Relaxed point defects in CdCO3 (R-3c)

Each is one defect in a periodic cell, named by the atoms that it adds and removes. Nearby atoms may have rearranged, and its site needn't be the most stable one. Unless it was free, the lattice is the bulk crystal's, which may come from another functional.

One interstitial Cd atom (C16Cd17O48, charge +1, atomic moments summing to 0.6 μB), loosely relaxed in r2SCAN:
81
Lattice="-4.9438 -8.563 0 -9.8876 0 0 -4.9438 -2.8543 -10.8626" pbc="T T T"
Cd -14.785 -11.275 -10.788
Cd -17.204 -7.25 -10.792
Cd -12.507 -7.17 -10.791
Cd -4.946 -2.855 -10.845
O -6.783 -2.569 -9.551
C -17.325 -10.019 -9.506
O -13.618 -9.957 -9.464
C -12.327 -9.994 -9.507
O -8.722 -9.971 -9.547
O -16.648 -8.92 -9.467
O -11.668 -8.897 -9.52
O -14.229 -6.814 -9.462
O -9.189 -6.796 -9.464
O -11.178 -5.772 -9.465
C -14.845 -5.678 -9.504
C -9.888 -5.709 -9.452
O -6.238 -5.661 -9.513
O -14.164 -4.589 -9.549
O -9.297 -4.562 -9.469
O -11.758 -2.576 -9.516
Cd -14.831 -8.565 -8.171
Cd -9.89 -8.563 -8.173
Cd -12.358 -4.284 -8.171
Cd -7.418 -4.282 -8.172
O -15.433 -10.313 -6.882
O -10.585 -10.331 -6.878
O -13.016 -8.209 -6.878
O -16.047 -7.171 -6.881
O -5.535 -4.002 -6.874
C -4.942 -2.855 -6.89
O -13.54 -2.794 -6.878
O -8.108 -8.232 -6.825
O -11.054 -7.157 -6.796
C -12.339 -7.11 -6.838
C -7.45 -7.134 -6.837
O -12.963 -5.99 -6.828
O -8.048 -5.996 -6.793
O -10.557 -3.976 -6.794
C -9.874 -2.886 -6.84
O -8.594 -2.905 -6.831
Cd -17.152 -9.96 -5.554
Cd -12.462 -9.878 -5.555
Cd -14.879 -5.855 -5.554
Cd -9.888 -5.708 -5.501
O -9.111 -9.462 -4.391
O -13.523 -4.511 -4.387
O -7.024 -3.159 -4.388
O -6.232 -8.501 -4.157
C -9.878 -8.449 -4.165
O -14.134 -7.479 -4.161
C -12.264 -4.349 -4.161
C -7.518 -4.33 -4.162
O -9.299 -1.148 -4.166
C -14.832 -8.563 -4.143
O -11.154 -8.611 -4.09
O -6.74 -5.355 -4.09
O -11.768 -3.161 -4.092
O -9.333 -7.303 -3.99
O -11.54 -5.391 -3.979
O -8.782 -4.431 -3.984
Cd -4.937 -2.859 -4.041
Cd -12.361 -7.138 -2.742
Cd -7.414 -7.138 -2.742
Cd -9.889 -2.853 -2.744
O -13.183 -8.882 -1.502
O -5.499 -6.97 -1.491
O -10.994 -1.278 -1.497
O -8.092 -8.918 -1.39
O -13.565 -5.664 -1.39
Cd -4.948 -2.852 -1.425
O -8.01 -2.549 -1.387
O -10.584 -6.794 -1.321
O -8.599 -5.773 -1.326
C -4.953 -5.825 -1.316
C -9.887 -5.71 -1.339
O -10.476 -4.562 -1.316
C -7.516 -1.361 -1.319
C -2.37 -1.38 -1.318
O -5.719 -4.812 -1.088
O -2.863 -2.551 -1.09
O -6.256 -1.199 -1.092

One interstitial C atom (C17Cd16O48, charge +4), loosely relaxed in r2SCAN:
81
Lattice="-4.9438 -8.563 0 -9.8876 0 0 -4.9438 -2.8543 -10.8626" pbc="T T T"
Cd -14.8 -11.248 -10.799
Cd -17.12 -7.235 -10.806
Cd -12.481 -7.248 -10.736
Cd -14.798 -2.881 -10.709
O -13.593 -9.903 -9.561
O -16.558 -8.982 -9.608
O -11.605 -8.917 -9.561
O -14.31 -6.893 -9.589
O -9.192 -6.785 -9.583
O -6.249 -5.64 -9.55
C -17.282 -10.05 -9.547
C -12.305 -9.993 -9.543
O -8.673 -9.962 -9.521
O -11.18 -5.764 -9.462
C -14.852 -5.72 -9.535
C -9.892 -5.694 -9.484
O -14.124 -4.664 -9.511
O -9.303 -4.545 -9.48
O -11.748 -2.63 -9.544
O -6.791 -2.577 -9.539
Cd -14.848 -8.62 -8.191
Cd -9.867 -8.531 -8.221
Cd -7.412 -4.27 -8.208
Cd -12.334 -4.278 -8.135
O -13.079 -8.165 -6.873
O -8.085 -8.122 -6.878
O -10.536 -10.261 -6.791
O -15.946 -7.187 -6.842
C -12.354 -7.109 -6.789
C -7.332 -7.081 -6.809
O -5.576 -3.935 -6.812
O -8.654 -2.985 -6.787
O -13.533 -2.809 -6.755
C -4.941 -2.813 -6.81
O -10.539 -1.794 -6.808
O -11.068 -7.231 -6.738
O -12.905 -5.95 -6.73
O -7.861 -5.907 -6.661
C -9.937 -2.929 -6.714
O -10.633 -4.005 -6.523
Cd -12.577 -9.924 -5.688
Cd -7.432 -9.828 -5.615
Cd -9.757 -5.881 -5.633
Cd -14.8 -5.725 -5.577
O -6.309 -8.483 -4.177
O -9.279 -7.921 -4.211
O -11.908 -5.349 -4.184
C -10.168 -8.783 -4.112
O -11.403 -8.678 -4.065
C -14.896 -8.518 -4.142
O -14.227 -7.409 -4.122
C -7.36 -4.266 -4.078
C -11.839 -4.189 -4.062
O -8.559 -4.022 -4.114
O -6.572 -2.87 -4.12
C -5.255 -2.807 -4.087
O -4.66 -1.57 -4.081
O -9.338 -1.089 -4.136
O -6.679 -5.277 -4.036
O -4.498 -3.761 -4.019
O -11.692 -3.038 -3.957
Cd -12.539 -7.24 -2.564
Cd -7.368 -7.238 -2.608
Cd -9.666 -2.645 -2.464
O -10.562 -4.591 -1.668
O -10.52 -6.829 -1.592
C -9.893 -5.702 -1.619
O -8.603 -5.672 -1.592
O -5.415 -7 -1.452
O -3.695 -5.562 -1.455
C -4.963 -5.808 -1.39
Cd -4.846 -2.955 -1.4
O -7.733 -2.655 -1.378
C -2.362 -1.411 -1.377
O -10.989 -1.204 -1.444
O -8.157 -0.466 -1.372
O -3.201 -0.439 -1.413
O -5.801 -4.823 -1.314
O -2.78 -2.635 -1.337
C -7.324 -1.435 -1.339
O -6.054 -1.195 -1.347

One interstitial C atom (C17Cd16O48, charge +3, atomic moments summing to 0.7 μB), loosely relaxed in r2SCAN:
81
Lattice="-4.9438 -8.563 0 -9.8876 0 0 -4.9438 -2.8543 -10.8626" pbc="T T T"
Cd -14.781 -11.238 -10.773
Cd -17.167 -7.22 -10.797
Cd -12.459 -7.221 -10.719
Cd -4.923 -2.865 -10.708
O -8.671 -9.913 -9.564
O -16.547 -8.946 -9.599
O -14.289 -6.89 -9.56
O -6.828 -2.579 -9.579
C -17.279 -10.012 -9.548
C -12.318 -9.982 -9.539
O -13.606 -9.878 -9.533
O -11.607 -8.917 -9.541
O -9.185 -6.773 -9.516
C -14.841 -5.72 -9.537
C -9.889 -5.688 -9.461
O -6.236 -5.642 -9.545
O -14.112 -4.662 -9.546
O -9.305 -4.537 -9.465
O -11.749 -2.593 -9.514
O -11.177 -5.762 -9.422
Cd -9.87 -8.51 -8.192
Cd -7.432 -4.265 -8.205
Cd -14.845 -8.609 -8.144
Cd -12.339 -4.27 -8.127
O -10.593 -10.277 -6.907
O -13.024 -8.182 -6.865
O -8.035 -8.152 -6.919
O -5.567 -3.949 -6.925
O -13.559 -2.766 -6.878
C -4.966 -2.811 -6.91
O -15.526 -10.34 -6.781
O -15.934 -7.151 -6.835
C -12.331 -7.103 -6.758
C -7.325 -7.085 -6.828
O -8.678 -2.936 -6.813
O -11.044 -7.193 -6.668
O -12.918 -5.961 -6.73
O -7.892 -5.93 -6.702
C -9.958 -2.903 -6.701
O -10.636 -3.989 -6.499
Cd -12.528 -9.941 -5.646
Cd -7.497 -9.85 -5.587
Cd -9.716 -5.831 -5.535
Cd -14.817 -5.696 -5.547
O -4.41 -3.831 -4.269
O -6.614 -3.024 -4.251
O -4.645 -1.569 -4.303
O -6.3 -8.51 -4.175
O -9.274 -7.929 -4.231
O -11.925 -5.343 -4.165
C -10.124 -8.851 -4.135
C -14.889 -8.542 -4.147
O -14.215 -7.439 -4.13
C -7.32 -4.242 -4.116
O -8.571 -4.096 -4.143
O -9.33 -1.117 -4.146
O -11.367 -8.749 -3.978
O -6.692 -5.318 -4.013
C -11.889 -4.181 -4.03
O -11.724 -3.03 -3.905
C -5.202 -2.91 -3.935
Cd -7.365 -7.193 -2.651
Cd -12.509 -7.272 -2.577
Cd -9.649 -2.676 -2.508
O -10.516 -6.821 -1.556
C -9.89 -5.693 -1.575
O -10.56 -4.582 -1.634
Cd -4.903 -2.899 -1.634
O -8.601 -5.666 -1.531
O -13.552 -5.594 -1.474
O -5.426 -6.984 -1.444
C -4.936 -5.806 -1.357
O -7.749 -2.649 -1.377
C -2.372 -1.401 -1.358
O -10.99 -1.245 -1.427
O -8.199 -0.462 -1.363
O -3.181 -0.402 -1.439
O -2.843 -2.601 -1.253
C -7.358 -1.423 -1.285
O -5.732 -4.803 -1.197
O -6.101 -1.175 -1.196

O in place of one Cd atom (C16Cd15O49, charge -2), loosely relaxed in r2SCAN:
80
Lattice="-4.9438 -8.563 0 -9.8876 0 0 -4.9438 -2.8543 -10.8626" pbc="T T T"
O -16.468 -8.957 -9.732
O -13.765 -10.003 -9.565
O -14.249 -6.878 -9.634
O -11.542 -2.64 -9.598
O -11.77 -10.908 -9.455
C -12.513 -9.805 -9.511
O -11.954 -8.679 -9.457
C -14.848 -5.726 -9.502
O -11.148 -5.73 -9.455
C -9.861 -5.748 -9.455
O -6.269 -5.726 -9.525
O -9.204 -4.635 -9.502
O -9.217 -6.87 -9.413
O -14.22 -4.655 -9.353
O -10.346 -10.653 -9.33
C -17.034 -10.054 -9.319
O -18.041 -10.065 -8.582
Cd -9.915 -8.727 -8.222
Cd -14.854 -8.486 -8.183
Cd -7.361 -4.272 -8.217
Cd -12.422 -4.18 -8.196
O -15.506 -10.284 -6.87
C -9.903 -2.835 -6.856
O -8.614 -2.821 -6.878
O -13.016 -8.284 -6.834
C -12.351 -7.172 -6.835
O -11.064 -7.207 -6.83
O -16.055 -7.105 -6.838
C -7.462 -7.069 -6.755
O -12.982 -6.049 -6.834
O -8.059 -5.923 -6.768
O -10.551 -3.95 -6.82
O -8.146 -8.141 -6.655
O -5.715 -3.981 -6.703
C -4.968 -2.93 -6.585
O -13.584 -3.099 -6.479
O -5.482 -1.758 -6.505
Cd -7.475 -9.99 -5.503
Cd -14.83 -5.724 -5.456
Cd -9.919 -5.733 -5.472
Cd -7.428 -1.424 -5.418
C -14.86 -8.591 -4.217
O -6.257 -8.528 -4.219
O -14.154 -7.513 -4.227
O -9.332 -1.179 -4.238
O -11.16 -8.548 -4.086
C -9.874 -8.545 -4.05
O -9.231 -7.426 -4.077
O -11.75 -5.446 -4.135
O -6.795 -5.402 -4.098
C -12.4 -4.33 -4.076
O -8.728 -4.273 -4.132
C -7.437 -4.287 -4.097
O -11.778 -3.208 -4.11
O -6.789 -3.17 -4.061
O -3.799 -4.374 -3.971
O -4.267 -1.09 -3.982
Cd -7.384 -7.182 -2.702
Cd -12.438 -7.13 -2.689
Cd -4.943 -2.872 -2.688
Cd -9.924 -2.848 -2.747
O -13.059 -8.957 -1.646
O -5.51 -6.793 -1.612
O -11.115 -1.392 -1.603
O -10.486 -6.873 -1.513
C -9.882 -5.738 -1.451
O -10.562 -4.641 -1.465
O -8.1 -2.6 -1.462
C -7.47 -1.457 -1.495
O -8.085 -8.871 -1.377
O -8.593 -5.703 -1.392
C -4.921 -5.706 -1.398
O -6.172 -1.497 -1.38
C -2.47 -1.43 -1.431
O -13.505 -5.685 -1.316
O -5.549 -4.567 -1.272
O -3.142 -2.541 -1.315
Cd -7.429 -4.174 -0.067
Cd -4.945 -0.077 -0.132
Cd -12.34 -4.289 -0.001

O in place of one Cd atom (C16Cd15O49, charge -4), loosely relaxed in r2SCAN:
80
Lattice="-4.9438 -8.563 0 -9.8876 0 0 -4.9438 -2.8543 -10.8626" pbc="T T T"
Cd -15.013 -11.343 -10.853
Cd -12.411 -7.143 -10.701
C -17.209 -10.044 -9.679
O -13.588 -9.888 -9.68
C -12.309 -9.955 -9.471
O -11.633 -8.838 -9.484
O -14.319 -6.945 -9.508
O -9.357 -6.791 -9.513
O -6.339 -5.789 -9.477
C -9.969 -5.662 -9.47
O -9.3 -4.558 -9.474
C -14.923 -5.797 -9.401
O -11.261 -5.613 -9.436
O -18.454 -10.432 -9.282
O -16.973 -8.684 -9.297
O -14.311 -4.713 -9.239
O -6.757 -2.472 -9.248
O -16.228 -10.828 -8.978
Cd -9.671 -8.812 -8.362
Cd -12.472 -3.981 -8.274
Cd -15.037 -8.781 -8.234
Cd -7.42 -4.296 -8.201
O -13.099 -8.27 -6.908
O -11.101 -7.265 -6.879
C -12.389 -7.18 -6.888
O -16.06 -7.178 -6.763
C -7.462 -7.16 -6.752
O -12.972 -6.03 -6.846
O -8.097 -6.034 -6.803
O -8.617 -2.92 -6.768
O -10.504 -10.291 -6.651
O -8.122 -8.262 -6.69
O -10.602 -3.967 -6.67
O -5.716 -3.962 -6.647
C -9.904 -2.887 -6.648
C -5.003 -2.888 -6.618
O -3.721 -2.983 -6.534
O -10.469 -1.742 -6.498
Cd -12.408 -9.924 -5.469
Cd -14.81 -5.761 -5.471
Cd -10.002 -5.81 -5.466
Cd -2.507 -1.451 -5.37
O -9.142 -7.533 -4.255
O -14.132 -7.507 -4.166
O -9.345 -1.168 -4.204
C -14.849 -8.573 -4.145
C -9.872 -8.587 -4.126
O -11.149 -8.516 -4.134
O -6.252 -8.504 -4.095
O -11.83 -5.462 -4.093
O -6.836 -5.397 -4.113
C -12.437 -4.331 -4.052
O -8.784 -4.293 -4.11
C -7.491 -4.288 -4.094
O -3.844 -4.296 -4.077
O -6.862 -3.156 -4.051
O -11.783 -3.22 -3.983
O -4.323 -1.169 -4.001
Cd -4.988 -2.889 -2.651
Cd -7.447 -7.195 -2.629
Cd -9.912 -2.775 -2.648
Cd -12.426 -7.169 -2.396
O -10.216 -6.821 -1.941
O -8.217 -0.628 -1.93
O -5.514 -6.793 -1.575
C -9.769 -5.68 -1.61
O -3.733 -5.462 -1.569
O -8.491 -5.554 -1.455
C -5.017 -5.639 -1.483
O -10.542 -4.65 -1.463
C -7.504 -1.571 -1.519
O -1.324 -1.365 -1.507
O -6.218 -1.485 -1.352
O -8.224 -8.894 -1.311
O -5.744 -4.568 -1.343
O -8.085 -2.72 -1.314
C -2.572 -1.428 -1.345
O -3.201 -2.564 -1.243
O -12 -7.358 -0.147
Cd -12.357 -4.378 -0.014

O in place of one Cd atom (C16Cd15O49, charge -1, atomic moments summing to 0.8 μB), relaxed in r2SCAN:
80
Lattice="-4.9438 -8.563 0 -9.8876 0 0 -4.9438 -2.8543 -10.8626" pbc="T T T"
O -10.513 -11.024 -10.296
O -6.807 -2.582 -9.772
C -12.399 -9.886 -9.579
O -11.698 -8.864 -9.553
O -16.574 -8.885 -9.548
O -14.189 -6.872 -9.548
O -6.243 -5.762 -9.469
O -11.148 -5.706 -9.463
O -9.231 -4.559 -9.454
O -11.606 -2.557 -9.463
C -17.219 -10.003 -9.373
O -13.627 -10.034 -9.448
O -9.19 -6.79 -9.405
C -14.823 -5.736 -9.411
C -9.861 -5.689 -9.444
O -14.231 -4.649 -9.212
O -18.443 -10.043 -9.091
Cd -14.863 -8.514 -8.122
Cd -9.822 -8.54 -8.108
Cd -7.393 -4.391 -8.118
Cd -12.37 -4.222 -8.137
O -10.567 -10.332 -6.864
O -12.953 -8.28 -6.888
O -8.583 -2.859 -6.855
O -15.474 -10.317 -6.823
O -16.011 -7.082 -6.792
C -12.335 -7.146 -6.813
O -11.041 -7.139 -6.79
O -12.986 -6.041 -6.768
O -10.518 -3.984 -6.778
C -9.874 -2.867 -6.819
O -8.019 -8.262 -6.71
C -7.41 -7.132 -6.728
O -8.086 -6.033 -6.702
O -5.666 -3.988 -6.71
C -4.987 -2.888 -6.735
O -3.711 -2.931 -6.617
Cd -12.357 -9.986 -5.437
Cd -9.916 -5.71 -5.361
Cd -4.941 -5.696 -5.386
Cd -12.349 -1.465 -5.393
C -14.825 -8.574 -4.209
O -6.222 -8.49 -4.207
O -14.101 -7.511 -4.249
O -9.313 -1.171 -4.217
C -9.894 -8.569 -4.079
O -11.181 -8.539 -4.103
O -9.225 -7.466 -4.061
O -11.757 -5.445 -4.055
O -6.81 -5.382 -4.07
C -7.441 -4.262 -4.071
O -8.731 -4.241 -4.069
O -11.728 -3.214 -4.074
O -6.781 -3.149 -4.074
O -4.326 -1.139 -4.083
C -12.385 -4.318 -4.037
O -3.787 -4.311 -3.983
Cd -12.438 -7.152 -2.657
Cd -7.394 -7.176 -2.689
Cd -4.976 -2.853 -2.666
Cd -9.913 -2.788 -2.68
O -5.47 -6.766 -1.712
O -13.08 -8.944 -1.568
O -1.304 -1.332 -1.619
O -8.191 -8.86 -1.397
O -10.529 -6.831 -1.384
C -9.877 -5.72 -1.355
C -4.9 -5.684 -1.423
O -10.512 -4.6 -1.392
O -8.091 -2.591 -1.405
C -7.477 -1.441 -1.438
C -2.544 -1.401 -1.434
O -13.489 -5.657 -1.317
O -8.584 -5.74 -1.288
O -5.547 -4.561 -1.252
O -3.18 -2.528 -1.291
O -6.176 -1.462 -1.346
Cd -5.016 -0.042 -0.055
Cd -12.327 -4.272 0
Cd -7.413 -4.188 -0.035

O in place of one Cd atom (C16Cd15O49, charge -3, atomic moments summing to 0.9 μB), loosely relaxed in r2SCAN:
80
Lattice="-4.9438 -8.563 0 -9.8876 0 0 -4.9438 -2.8543 -10.8626" pbc="T T T"
Cd -12.397 -7.171 -10.769
C -17.279 -10.068 -9.643
O -13.603 -9.959 -9.601
O -11.67 -8.849 -9.498
O -14.267 -6.901 -9.539
O -9.289 -6.871 -9.494
O -6.312 -5.79 -9.496
C -9.921 -5.745 -9.453
O -9.261 -4.639 -9.457
C -12.315 -9.985 -9.448
O -16.746 -8.803 -9.429
C -14.897 -5.765 -9.425
O -11.207 -5.725 -9.413
O -11.393 -2.478 -9.311
O -14.305 -4.671 -9.243
O -6.722 -2.482 -9.246
O -18.438 -10.316 -8.938
Cd -14.926 -8.677 -8.224
Cd -9.834 -8.693 -8.199
Cd -7.386 -4.297 -8.192
Cd -12.423 -4.112 -8.231
O -13.037 -8.275 -6.889
C -12.364 -7.168 -6.852
O -11.072 -7.218 -6.815
O -16.049 -7.149 -6.795
C -7.45 -7.13 -6.751
O -12.972 -6.035 -6.831
O -8.081 -6.001 -6.778
O -8.638 -2.883 -6.792
O -15.504 -10.318 -6.723
O -8.118 -8.226 -6.675
O -10.591 -3.983 -6.729
C -9.926 -2.877 -6.748
O -10.499 -10.296 -6.613
O -5.707 -3.963 -6.639
O -13.597 -2.989 -6.551
C -4.99 -2.893 -6.612
Cd -14.819 -5.744 -5.461
Cd -12.396 -9.953 -5.423
Cd -9.949 -5.747 -5.428
Cd -2.507 -1.454 -5.401
O -9.413 -1.199 -4.322
C -14.883 -8.591 -4.229
O -6.281 -8.488 -4.167
O -14.144 -7.538 -4.237
O -11.168 -8.5 -4.1
C -9.889 -8.531 -4.05
O -9.209 -7.431 -4.066
O -11.811 -5.453 -4.092
O -6.803 -5.379 -4.088
C -12.411 -4.313 -4.082
O -8.744 -4.266 -4.095
C -7.452 -4.268 -4.07
O -3.813 -4.26 -4.128
O -11.74 -3.212 -4.034
O -6.82 -3.14 -4.022
O -4.307 -1.096 -3.987
Cd -4.934 -2.856 -2.663
Cd -9.882 -2.794 -2.673
Cd -7.376 -7.18 -2.636
Cd -12.507 -7.165 -2.526
O -8.163 -0.651 -2.044
O -3.694 -5.376 -1.691
O -5.439 -6.756 -1.638
O -1.265 -1.352 -1.575
O -10.482 -6.867 -1.479
C -4.967 -5.59 -1.549
C -7.475 -1.577 -1.549
C -9.884 -5.727 -1.447
O -8.596 -5.681 -1.427
O -10.569 -4.635 -1.443
O -5.713 -4.539 -1.359
C -2.507 -1.414 -1.385
O -8.148 -8.871 -1.334
O -8.074 -2.711 -1.318
O -3.15 -2.539 -1.262
O -6.198 -1.482 -1.322
O -12.822 -7.35 -0.037
Cd -12.377 -4.382 -0.005
Cd -4.984 -0.041 -0.001

O in place of one Cd atom (C16Cd15O49, charge +1, atomic moments summing to 0.9 μB), relaxed in r2SCAN:
80
Lattice="-4.9438 -8.563 0 -9.8876 0 0 -4.9438 -2.8543 -10.8626" pbc="T T T"
Cd -17.187 -7.011 -10.851
Cd -12.401 -7.161 -10.812
O -16.841 -11.135 -9.804
O -8.797 -9.802 -9.766
C -17.298 -9.981 -9.705
O -9.246 -6.871 -9.574
O -13.756 -9.967 -9.543
O -16.703 -8.898 -9.491
O -14.213 -6.83 -9.492
O -11.168 -5.737 -9.496
C -9.879 -5.741 -9.523
O -9.23 -4.629 -9.503
C -12.46 -9.954 -9.395
C -14.83 -5.682 -9.416
O -6.243 -5.711 -9.413
O -11.782 -11.006 -9.304
O -11.88 -8.788 -9.335
O -14.216 -4.589 -9.342
Cd -12.377 -4.324 -8.151
Cd -14.811 -8.526 -8.096
Cd -9.998 -8.508 -8.085
Cd -7.384 -4.265 -8.128
O -15.541 -10.341 -6.931
O -8.085 -8.271 -6.877
C -9.927 -2.878 -6.855
O -13.546 -2.81 -6.889
O -10.537 -10.275 -6.764
O -16.047 -7.149 -6.77
C -7.448 -7.148 -6.824
O -8.092 -6.031 -6.824
O -10.559 -4.005 -6.849
O -8.644 -2.867 -6.794
C -4.945 -2.829 -6.792
O -13.054 -8.234 -6.676
C -12.413 -7.117 -6.713
O -11.124 -7.105 -6.743
O -13.06 -6.003 -6.724
O -5.589 -3.938 -6.707
Cd -12.344 -1.44 -5.479
Cd -9.887 -5.688 -5.445
Cd -4.98 -5.73 -5.393
Cd -7.44 -1.482 -5.429
O -9.251 -7.484 -4.166
O -9.332 -1.113 -4.208
C -14.889 -8.556 -4.08
O -11.158 -8.64 -4.122
C -9.874 -8.614 -4.14
O -6.295 -8.535 -4.121
O -11.684 -5.418 -4.05
C -12.336 -4.304 -4.076
O -8.711 -4.294 -4.053
O -3.739 -4.315 -4.068
O -11.696 -3.189 -4.111
O -4.263 -1.155 -4.114
O -6.785 -5.429 -4.023
C -7.424 -4.304 -4.034
O -6.769 -3.196 -4.034
O -14.261 -7.437 -3.924
Cd -12.282 -7.198 -2.79
Cd -7.481 -7.193 -2.769
Cd -4.887 -2.886 -2.753
Cd -9.868 -2.823 -2.716
O -7.985 -0.513 -1.761
C -7.354 -1.559 -1.482
O -11.072 -1.391 -1.526
O -8.059 -8.865 -1.411
O -10.501 -6.862 -1.37
O -8.552 -5.762 -1.371
C -9.847 -5.748 -1.361
O -5.594 -4.807 -1.413
O -7.995 -2.685 -1.394
O -3.109 -2.535 -1.352
C -2.438 -1.415 -1.431
O -13.407 -5.697 -1.342
O -10.472 -4.623 -1.339
O -6.064 -1.575 -1.303
C -4.755 -5.704 -1.167
O -5.366 -6.825 -0.598
O -14.324 -7.739 -0.031
Cd -4.887 -0.07 -0.043

O in place of one C atom (C15Cd16O49, charge +2, atomic moments summing to 1.8 μB), loosely relaxed in r2SCAN:
80
Lattice="-4.9438 -8.563 0 -9.8876 0 0 -4.9438 -2.8543 -10.8626" pbc="T T T"
O -9.126 -6.73 -9.611
O -11.136 -5.79 -9.607
C -9.856 -5.671 -9.611
O -9.306 -4.515 -9.574
C -17.316 -9.999 -9.47
O -13.639 -10.002 -9.492
C -12.353 -9.986 -9.471
O -16.68 -8.88 -9.491
O -11.72 -8.862 -9.485
O -14.188 -6.821 -9.494
C -14.834 -5.707 -9.47
O -6.236 -5.701 -9.457
O -14.191 -4.584 -9.459
O -11.719 -2.55 -9.485
O -8.721 -10.014 -9.434
O -6.742 -2.535 -9.435
Cd -9.825 -8.357 -8.349
Cd -12.248 -4.411 -8.308
Cd -14.836 -8.581 -8.155
Cd -7.524 -4.275 -8.241
O -15.561 -10.321 -6.775
O -9.926 -10.139 -6.789
O -12.997 -8.292 -6.753
O -8.054 -8.203 -6.803
C -12.349 -7.175 -6.797
O -11.057 -7.171 -6.84
O -15.983 -7.116 -6.767
C -7.386 -7.098 -6.796
O -12.995 -6.055 -6.796
O -8.019 -5.967 -6.819
O -10.582 -3.998 -6.829
O -5.016 -3.988 -6.792
O -13.817 -3.365 -6.8
C -9.954 -2.872 -6.798
O -8.662 -2.846 -6.79
O -6.051 -2.199 -6.798
Cd -7.387 -9.905 -5.354
Cd -9.889 -5.722 -5.442
Cd -14.793 -5.878 -5.287
Cd -7.643 -1.388 -5.244
O -6.762 -3.172 -4.159
O -4.34 -1.146 -4.155
O -11.204 -8.563 -4.11
C -9.915 -8.576 -4.121
O -9.259 -7.469 -4.102
O -11.735 -5.407 -4.1
O -6.782 -5.406 -4.11
C -12.378 -4.29 -4.123
O -8.709 -4.278 -4.103
C -7.421 -4.285 -4.124
O -3.784 -4.286 -4.131
O -11.737 -3.171 -4.138
C -14.897 -8.583 -3.98
O -6.285 -8.481 -4.019
O -14.155 -7.532 -3.983
O -9.4 -1.181 -3.98
Cd -12.343 -7.133 -2.679
Cd -7.455 -7.106 -2.683
Cd -9.931 -2.912 -2.681
Cd -4.96 -2.863 -2.725
O -8.069 -8.878 -1.363
O -10.539 -6.83 -1.37
C -9.895 -5.719 -1.365
O -8.61 -5.715 -1.361
C -4.954 -5.718 -1.358
O -10.54 -4.604 -1.365
O -5.603 -4.603 -1.385
O -8.065 -2.552 -1.382
O -3.119 -2.551 -1.397
C -7.422 -1.434 -1.371
O -6.131 -1.428 -1.388
C -2.481 -1.431 -1.365
O -13.006 -8.877 -1.345
O -5.604 -6.833 -1.343
O -13.552 -5.72 -1.347
O -11.08 -1.438 -1.334
Cd -7.445 -4.306 -0.05
Cd -9.912 -8.526 -0.049
Cd -12.31 -4.281 -0.049
Cd -0.003 -0.003 -0.005

O in place of one C atom (C15Cd16O49, charge -2), loosely relaxed in r2SCAN:
80
Lattice="-4.9438 -8.563 0 -9.8876 0 0 -4.9438 -2.8543 -10.8626" pbc="T T T"
Cd -4.969 -2.837 -10.799
O -6.942 -2.561 -9.68
C -12.427 -9.962 -9.6
O -13.714 -9.858 -9.582
O -11.695 -8.896 -9.567
O -14.315 -6.88 -9.623
C -14.897 -5.731 -9.568
O -14.212 -4.643 -9.561
O -9.323 -4.564 -9.581
O -11.746 -2.572 -9.554
C -17.304 -10.003 -9.504
O -8.708 -9.99 -9.454
O -16.646 -8.895 -9.503
O -9.279 -6.788 -9.485
O -11.243 -5.702 -9.509
C -9.958 -5.687 -9.527
O -6.302 -5.684 -9.531
Cd -7.56 -4.297 -8.194
Cd -9.876 -8.522 -8.124
Cd -12.451 -4.255 -8.052
Cd -14.856 -8.518 -8.029
O -5.317 -2.754 -7.438
O -13.161 -6.32 -7.112
O -15.608 -10.342 -6.852
O -12.878 -8.496 -6.883
C -12.385 -7.301 -6.908
O -10.369 -4.003 -6.945
C -9.89 -2.812 -6.891
O -8.612 -2.663 -6.926
O -7.955 -8.259 -6.781
O -11.104 -7.144 -6.773
C -7.377 -7.105 -6.755
O -6.097 -6.996 -6.77
O -8.107 -6.033 -6.755
O -6.06 -3.733 -6.691
O -10.143 -10.127 -6.59
O -13.109 -3.77 -6.121
Cd -4.742 -5.265 -5.578
Cd -2.826 -1.747 -5.619
Cd -9.953 -5.659 -5.456
Cd -7.194 -1.572 -5.492
O -14.075 -9.621 -4.165
O -16.092 -8.658 -4.177
C -14.813 -8.547 -4.203
O -14.239 -7.384 -4.228
O -9.268 -7.379 -4.083
O -6.692 -5.344 -4.114
O -8.672 -4.279 -4.102
O -11.168 -8.56 -4.037
C -9.881 -8.514 -4.013
O -11.644 -5.379 -4.021
C -7.382 -4.264 -4.038
O -6.786 -3.124 -3.892
O -4.248 -1.035 -3.913
C -12.34 -4.29 -3.845
O -11.777 -3.138 -3.823
O -3.702 -4.439 -3.562
Cd -7.347 -7.173 -2.879
Cd -12.468 -7.108 -2.802
Cd -9.848 -2.752 -2.795
Cd -4.915 -2.814 -2.642
O -8.605 -5.727 -1.456
O -13.034 -8.843 -1.366
O -8.054 -8.821 -1.399
O -10.58 -6.786 -1.418
O -5.626 -6.844 -1.385
C -9.896 -5.688 -1.43
O -10.508 -4.552 -1.404
C -4.959 -5.743 -1.281
O -5.567 -4.609 -1.262
O -8.09 -2.512 -1.337
O -11.073 -1.396 -1.348
C -7.443 -1.396 -1.341
O -6.155 -1.403 -1.319
C -2.474 -1.379 -1.325
O -13.562 -5.812 -1.183
O -3.141 -2.477 -1.221
Cd -9.895 -8.482 -0.042
Cd -12.345 -4.295 -0.009
Cd -7.489 -4.296 -0.011
